Relaxed surfaces of Fe3B (I-4)

Miller indices refer to the conventional cell with roughly a = 8.6 Å, c = 4.2 Å. A slab's termination, or an adsorbate's site, needn't be the most stable one. Unless it was free, the lattice is the bulk crystal's, which may come from another functional.

A (110) slab with O added as an adsorbate (16 B, 48 Fe and 1 O atoms, net moment 119.7 μB), relaxed in r2SCAN with the first 44 atoms held:
65
Lattice="2.1336 6.0848 0 -8.5346 0 0 0 0 25.0678" pbc="T T F"
Fe -4.323 2.849 5.863
Fe -0.056 2.849 5.863
Fe -3.238 5.149 6.034
Fe 1.029 5.149 6.034
Fe -7.377 0.66 6.269
Fe -3.109 0.66 6.269
B -5.373 4.628 6.282
B -1.106 4.628 6.282
B -5.266 1.092 6.611
B -0.999 1.092 6.611
Fe -6.435 2.924 6.987
Fe -2.167 2.924 6.987
Fe -4.269 4.187 8.146
Fe -0.002 4.187 8.146
Fe -6.366 5.443 8.102
Fe -2.099 5.443 8.102
Fe -4.255 1.881 8.348
Fe 0.012 1.881 8.348
Fe -6.349 0.619 8.427
Fe -2.081 0.619 8.427
Fe -6.412 3.127 9.365
Fe -2.145 3.127 9.365
B -5.266 5.012 9.833
B -0.998 5.012 9.833
B -5.409 1.451 10.214
B -1.142 1.451 10.214
Fe -3.153 5.337 10.335
Fe 1.114 5.337 10.335
Fe -7.531 0.961 10.55
Fe -3.264 0.961 10.55
Fe -4.325 3.219 10.684
Fe -0.058 3.219 10.684
Fe -6.459 2.866 11.883
Fe -2.191 2.866 11.883
Fe -5.398 5.123 12.018
Fe -1.13 5.123 12.018
Fe -5.287 0.748 12.233
Fe -1.019 0.748 12.233
B -3.275 4.634 12.354
B 0.992 4.634 12.354
B -7.399 1.073 12.735
B -3.132 1.073 12.735
Fe -4.278 2.957 13.203
Fe -0.011 2.957 13.203
Fe -4.208 5.471 14.135
Fe 0.052 5.469 14.127
Fe -6.386 4.204 14.21
Fe -2.124 4.195 14.217
Fe 0.044 0.641 14.448
Fe -6.397 1.905 14.426
Fe -4.231 0.636 14.503
Fe -2.152 1.889 14.466
Fe -0.042 3.146 15.58
Fe -4.32 3.189 15.566
B -3.118 5.037 15.922
B 1.136 4.977 15.94
B -7.516 1.458 16.291
Fe -0.968 5.347 16.308
Fe -5.257 5.435 16.281
Fe -5.442 0.93 16.546
Fe -1.073 0.909 16.475
B -3.158 1.318 16.619
Fe -6.493 3.252 16.707
Fe -2.192 3.269 16.729
O -3.865 2.201 17.397

A (110) slab with O added as an adsorbate (16 B, 48 Fe and 1 O atoms, net moment 120.1 μB), relaxed in r2SCAN with the first 44 atoms held:
65
Lattice="2.1336 6.0848 0 -8.5346 0 0 0 0 25.0678" pbc="T T F"
Fe -4.323 2.849 5.863
Fe -0.056 2.849 5.863
Fe -3.238 5.149 6.034
Fe 1.029 5.149 6.034
Fe -7.377 0.66 6.269
Fe -3.109 0.66 6.269
B -5.373 4.628 6.282
B -1.106 4.628 6.282
B -5.266 1.092 6.611
B -0.999 1.092 6.611
Fe -6.435 2.924 6.987
Fe -2.167 2.924 6.987
Fe -4.269 4.187 8.146
Fe -0.002 4.187 8.146
Fe -6.366 5.443 8.102
Fe -2.099 5.443 8.102
Fe -4.255 1.881 8.348
Fe 0.012 1.881 8.348
Fe -6.349 0.619 8.427
Fe -2.081 0.619 8.427
Fe -6.412 3.127 9.365
Fe -2.145 3.127 9.365
B -5.266 5.012 9.833
B -0.998 5.012 9.833
B -5.409 1.451 10.214
B -1.142 1.451 10.214
Fe -3.153 5.337 10.335
Fe 1.114 5.337 10.335
Fe -7.531 0.961 10.55
Fe -3.264 0.961 10.55
Fe -4.325 3.219 10.684
Fe -0.058 3.219 10.684
Fe -6.459 2.866 11.883
Fe -2.191 2.866 11.883
Fe -5.398 5.123 12.018
Fe -1.13 5.123 12.018
Fe -5.287 0.748 12.233
Fe -1.019 0.748 12.233
B -3.275 4.634 12.354
B 0.992 4.634 12.354
B -7.399 1.073 12.735
B -3.132 1.073 12.735
Fe -4.278 2.957 13.203
Fe -0.011 2.957 13.203
Fe -4.215 5.455 14.138
Fe -6.395 4.186 14.229
Fe -2.123 4.215 14.208
Fe 0.035 5.479 14.168
Fe 0.02 0.629 14.441
Fe -6.398 1.875 14.437
Fe -2.118 1.927 14.36
Fe -4.234 0.659 14.491
Fe -4.27 3.125 15.645
Fe -0.032 3.146 15.557
B -3.105 4.976 15.944
B 1.114 4.957 15.974
B -3.048 1.328 16.134
B -7.561 1.456 16.244
Fe -0.992 5.347 16.34
Fe -5.233 5.472 16.278
Fe -1.066 0.869 16.554
Fe -5.286 0.888 16.655
Fe -2.149 3.174 16.684
Fe -6.505 3.228 16.75
O -5.004 2.547 17.504

A (110) slab (16 B and 48 Fe atoms, net moment 119.7 μB), relaxed in r2SCAN with the first 44 atoms held:
64
Lattice="2.1336 6.0848 0 -8.5346 0 0 0 0 25.0678" pbc="T T F"
Fe -4.323 2.849 5.863
Fe -0.056 2.849 5.863
Fe -3.238 5.149 6.034
Fe 1.029 5.149 6.034
Fe -7.377 0.66 6.269
Fe -3.109 0.66 6.269
B -5.373 4.628 6.282
B -1.106 4.628 6.282
B -5.266 1.092 6.611
B -0.999 1.092 6.611
Fe -6.435 2.924 6.987
Fe -2.167 2.924 6.987
Fe -4.269 4.187 8.146
Fe -0.002 4.187 8.146
Fe -6.366 5.443 8.102
Fe -2.099 5.443 8.102
Fe -4.255 1.881 8.348
Fe 0.012 1.881 8.348
Fe -6.349 0.619 8.427
Fe -2.081 0.619 8.427
Fe -6.412 3.127 9.365
Fe -2.145 3.127 9.365
B -5.266 5.012 9.833
B -0.998 5.012 9.833
B -5.409 1.451 10.214
B -1.142 1.451 10.214
Fe -3.153 5.337 10.335
Fe 1.114 5.337 10.335
Fe -7.531 0.961 10.55
Fe -3.264 0.961 10.55
Fe -4.325 3.219 10.684
Fe -0.058 3.219 10.684
Fe -6.459 2.866 11.883
Fe -2.191 2.866 11.883
Fe -5.398 5.123 12.018
Fe -1.13 5.123 12.018
Fe -5.287 0.748 12.233
Fe -1.019 0.748 12.233
B -3.275 4.634 12.354
B 0.992 4.634 12.354
B -7.399 1.073 12.735
B -3.132 1.073 12.735
Fe -4.278 2.957 13.203
Fe -0.011 2.957 13.203
Fe -4.214 5.469 14.14
Fe 0.053 5.469 14.141
Fe -6.387 4.207 14.22
Fe -2.12 4.206 14.22
Fe -6.403 1.901 14.421
Fe -2.136 1.902 14.423
Fe -4.231 0.645 14.469
Fe 0.036 0.645 14.467
Fe -4.294 3.164 15.581
Fe -0.028 3.164 15.58
B -3.127 4.996 15.955
B 1.142 4.997 15.953
B -7.503 1.465 16.282
B -3.236 1.464 16.281
Fe -5.234 5.431 16.298
Fe -0.967 5.428 16.3
Fe -5.367 0.946 16.524
Fe -1.104 0.948 16.527
Fe -6.449 3.243 16.701
Fe -2.183 3.242 16.705
